Relaxed structures: amorphous Ti70Pb30 oxide

A learned potential made each cell by melting and quenching, and DFT then relaxed it at 0 K.

A cell of the glass, with its volume free (O63Pb11Ti26), relaxed in r2SCAN+rVV10:
100
Lattice="11.0438 0 0 0 11.0438 0 0 0 11.0438" pbc="T T T"
O 0.519 6.953 0.042
Pb 6.327 7.829 0.233
O 10.762 9.426 0.252
Pb 7.116 4.324 0.608
O 2.514 1.737 0.719
Ti 10.75 5.324 0.706
O 7.884 1.96 0.804
O 10.16 3.553 0.801
O 5.148 2.97 0.931
O 1.487 4.5 0.938
O 10.54 1.037 1.006
Ti 0.915 2.72 0.952
Pb 6.252 0.484 1.284
Pb 1.673 8.372 1.679
Ti 10.175 10.384 1.688
O 8.291 10.15 1.773
O 6.717 6.286 2.068
O 3.863 9.926 2.179
O 10.1 5.866 2.311
O 0.859 10.663 2.621
O 10.707 8.63 2.744
O 0.781 2.598 2.803
Pb 2.856 0.871 3.022
O 6.223 8.707 3.17
Pb 2.924 5.071 3.286
O 6.784 0.477 3.55
O 1.279 6.74 3.539
Ti 4.44 9.076 3.608
Ti 7.829 9.962 3.645
Ti 6.877 6.856 3.741
Ti 10.223 7.061 3.683
O 3.726 7.393 3.713
O 8.495 7.857 3.808
Pb 6.534 3.392 3.867
O 9.571 10.639 3.916
Ti 0.221 9.992 4.329
O 5.314 5.418 4.384
O 4.684 1.986 4.462
Ti 0.145 2.583 4.479
O 2.114 9.415 4.463
O 7.888 5.405 4.652
O 0.888 0.903 5.012
O 9.498 3.138 4.953
O 4.504 10.312 4.995
Ti 1.984 7.693 5.066
O 0.003 8.246 5.108
Ti 5.799 0.807 5.245
O 1.263 3.749 5.166
O 10.442 5.81 5.253
O 2.777 5.761 5.498
O 7.174 10.089 5.451
O 6.179 7.55 5.62
Ti 4.614 6.446 5.75
O 6.845 2.24 5.826
Ti 9.09 4.748 5.806
O 3.594 8.064 6.204
Ti 1.096 5.243 6.392
O 8.877 8.029 6.502
O 10.878 10.123 6.5
Ti 7.258 8.737 6.702
Ti 0.911 0.523 6.829
O 1.135 7.112 6.831
Ti 3.858 9.858 6.816
O 4.96 0.526 7.079
Ti 10.55 8.259 7.117
O 10.564 4.298 7.285
O 5.04 5.576 7.312
Pb 4.17 2.916 7.408
O 2.256 10.366 7.445
O 10.685 1.7 7.485
O 8.133 5.124 7.552
Pb 8.279 1.776 7.678
O 1.986 4.454 7.749
O 2.06 1.854 7.766
O 7.512 10.308 7.897
Ti 6.579 5.989 8.256
O 6.878 7.728 8.302
O 4.769 9.396 8.283
Ti 0.726 2.999 8.408
O 10.26 6.851 8.493
O 10.102 9.21 8.792
Ti 9.668 5.023 8.94
Ti 5.401 0.005 9.001
O 5.643 1.921 9.282
O 8.937 3.357 9.5
Ti 8.352 9.985 9.468
O 0.316 4.622 9.646
O 9.058 0.566 9.744
O 3.405 3.506 9.692
Pb 2.461 5.559 9.775
O 6.24 5.698 9.978
O 3.965 0.31 10.107
O 0.535 2.138 10.051
Pb 1.608 0.045 10.156
Ti 10.121 7.806 10.171
O 6.614 10.327 10.256
Ti 4.23 2.248 10.637
O 9.29 5.914 10.601
O 8.402 8.371 10.569
Ti 9.349 2.033 10.901

A cell of the glass, with its volume free (O63Pb11Ti26), relaxed in r2SCAN+rVV10:
100
Lattice="11.0438 0 0 0 11.0438 0 0 0 11.0438" pbc="T T T"
O 3.05 10.245 0.143
O 5.678 2.557 0.241
O 10.194 10.231 0.17
O 1.413 1.251 0.309
Pb 6.806 5.407 0.349
O 5.68 10.093 0.256
Ti 1.405 3.058 0.568
Ti 6.227 0.796 0.73
O 9.046 5.06 1.084
O 6.533 7.648 1.146
Pb 2.925 6.207 1.191
Ti 0.056 9.061 1.242
Pb 9.502 1.129 1.273
Ti 5.102 8.674 1.297
O 4.104 1.053 1.541
Ti 4.381 3.229 1.454
Ti 2.396 0.28 1.621
O 4.748 4.989 1.585
O 10.419 7.533 1.81
O 1.568 9.707 2.05
O 0.062 3.485 2.057
O 2.566 3.246 2.271
O 6.699 0.717 2.524
O 7.998 3.09 2.525
Ti 9.443 4.212 2.527
O 3.781 7.725 2.562
O 1.035 1.074 2.907
O 5.165 9.754 2.942
O 10.291 10.035 3.037
O 5.23 2.678 3.107
Ti 4.846 0.6 3.326
O 3.094 10.904 3.562
Ti 1.446 2.866 3.731
Ti 6.979 2.433 3.887
O 9.141 5.427 3.867
Ti 3.514 9.011 3.914
Ti 0.818 10.478 3.878
Pb 0.071 7.065 4.02
Pb 8.104 9.811 4.139
O 1.312 4.573 4.379
O 1.671 8.874 4.397
O 8.389 1.36 4.598
O 2.759 2.299 4.891
O 5.386 1.052 4.999
O 10.778 2.78 5.036
O 7.059 3.877 5.034
O 9.614 8.307 5.13
O 6.997 6.894 5.249
Ti 8.016 5.397 5.379
O 4.304 8.692 5.442
O 0.4 0.193 5.53
Pb 3.829 5.315 5.472
Ti 9.736 1.376 5.889
Ti 0.247 4.397 6.012
O 3.046 10.806 6.217
Ti 3.926 1.777 6.25
O 9.714 5.333 6.348
O 8.952 10.584 6.255
O 1.654 5.845 6.446
O 4.509 3.461 6.708
Ti 9.736 8.942 6.827
O 6.389 9.334 6.873
Ti 6.574 7.483 6.997
Ti 4.574 9.941 6.975
O 4.832 6.659 7.144
O 0.517 8.658 7.073
Ti 1.521 0.229 7.176
O 8.882 2.217 7.237
O 7.334 5.499 7.352
O 0.488 3.581 7.545
O 8.514 7.715 7.499
O 5.041 0.686 7.552
O 2.503 1.718 7.618
Ti 1.213 7.064 7.698
O 10.965 1.027 7.844
Pb 7.542 0.351 8.046
Pb 6.187 3.742 8.276
Ti 8.989 5.921 8.317
O 10.843 6.351 8.517
O 3.949 9.27 8.504
O 9.549 9.893 8.663
Ti 10.321 2.881 8.782
O 2.557 7.174 8.897
O 1.513 10.42 8.936
O 9.06 4.179 9.001
Ti 4.56 6.896 9.004
O 6.24 7.635 8.993
O 4.954 5.257 9.52
Ti 10.734 10.928 9.472
Pb 3.593 1.323 9.663
O 9.959 1.491 10.008
O 8.66 6.622 9.976
Ti 2.617 9.006 9.98
O 0.374 3.613 10.238
Pb 7.746 8.753 10.342
O 1.091 8.382 10.828
O 7.72 0.681 10.907
O 3.091 3.351 10.933
Pb 10.758 6 10.929
O 4.027 7.774 10.873

A cell of the glass, with its volume free (O64Pb12Ti26), relaxed in r2SCAN+rVV10:
102
Lattice="11.1538 0 0 0 11.1538 0 0 0 11.1538" pbc="T T T"
O 9.377 5.17 0.061
Pb 5.946 6.909 0.059
Ti 1.201 10.214 0.416
Ti 6.523 3.204 0.463
Pb 2.315 2.475 0.934
O 11.024 9.048 0.949
O 6.898 1.466 0.958
O 0.489 0.622 1.139
Pb 8.79 9.814 1.277
O 3.84 7.339 1.41
O 7.3 4.377 1.54
O 8.426 7.359 1.47
O 4.454 10.994 1.591
O 4.844 2.752 1.707
Ti 8.793 5.588 1.697
Ti 4.485 9.053 1.78
O 2.368 9.735 1.922
Ti 5.535 1.141 2.21
O 6.205 8.49 2.191
O 9.521 0.649 2.567
O 10.416 5.657 2.566
O 0.085 2.863 2.661
O 2.072 4.851 2.722
Pb 4.327 5.113 2.689
Ti 0.184 1.02 2.967
O 2.182 1.309 2.989
Pb 0.575 8.2 3.006
Ti 7.617 7.748 3.229
Ti 0.429 4.496 3.317
O 6.917 0.691 3.493
O 7.596 6.003 3.476
Ti 2.912 10.881 3.511
O 4.199 9.338 3.695
O 9.394 8.306 3.823
O 0.848 10.416 3.865
O 4.524 0.875 3.98
Ti 8.66 1.242 4.084
O 8.538 2.967 4.276
O 4.801 6.872 4.301
O 10.616 1.15 4.811
O 7.02 8.704 4.78
O 4.474 4.376 5.034
O 11.113 4.632 5.128
Ti 5.237 8.499 5.12
Ti 5.931 0.458 5.181
Pb 7.243 4.614 5.274
O 2.256 6.034 5.459
O 2.611 10.985 5.457
O 7.925 0.424 5.697
Ti 9.415 8.117 5.69
Ti 4.066 5.979 5.77
Ti 0.616 10.803 5.824
Pb 3.368 2.516 6.026
O 10.104 9.967 6.046
O 5.029 10.21 6.009
O 8.502 6.515 6.124
O 11.008 7.368 6.087
O 5.628 1.884 6.173
Ti 0.783 5.733 6.374
O 3.704 8.059 6.455
Pb 10.234 2.639 6.58
O 5.901 7.097 6.656
Ti 3.195 9.885 6.939
O 1.396 9.512 7.028
O 0.739 1 7.135
O 1.284 3.872 7.207
Ti 8.533 10.664 7.199
O 8.621 8.679 7.414
O 4.087 5.62 7.6
Ti 7.679 6.881 7.783
O 6.852 10.6 7.929
Ti 4.726 7.471 8.139
O 9.243 0.823 8.165
O 3.034 0.112 8.284
O 4.096 3.025 8.253
O 7.241 5.142 8.282
O 0.746 6.066 8.296
Pb 6.187 1.965 8.452
O 4.27 9.24 8.521
O 10.095 4.03 8.748
Pb 10.837 8.207 8.665
Ti 0.848 4.237 8.877
Ti 1.329 0.76 8.962
O 6.434 7.89 9.002
O 9.027 6.678 9.061
Ti 4.03 4.546 9.22
Ti 8.699 4.827 9.525
O 0.716 2.36 9.595
Ti 6.473 9.831 9.573
O 4.112 6.64 9.769
O 0.231 10.752 9.773
O 5.367 0.253 9.87
O 2.35 4.495 9.993
Ti 3.773 10.471 9.995
O 7.807 3.236 10.219
O 8.055 10.042 10.306
Pb 9.605 1.415 10.374
O 5.238 4.16 10.528
O 2.374 9.156 10.46
O 2.529 0.542 10.667
O 5.139 9.19 10.992
Pb 2.216 6.954 11.061
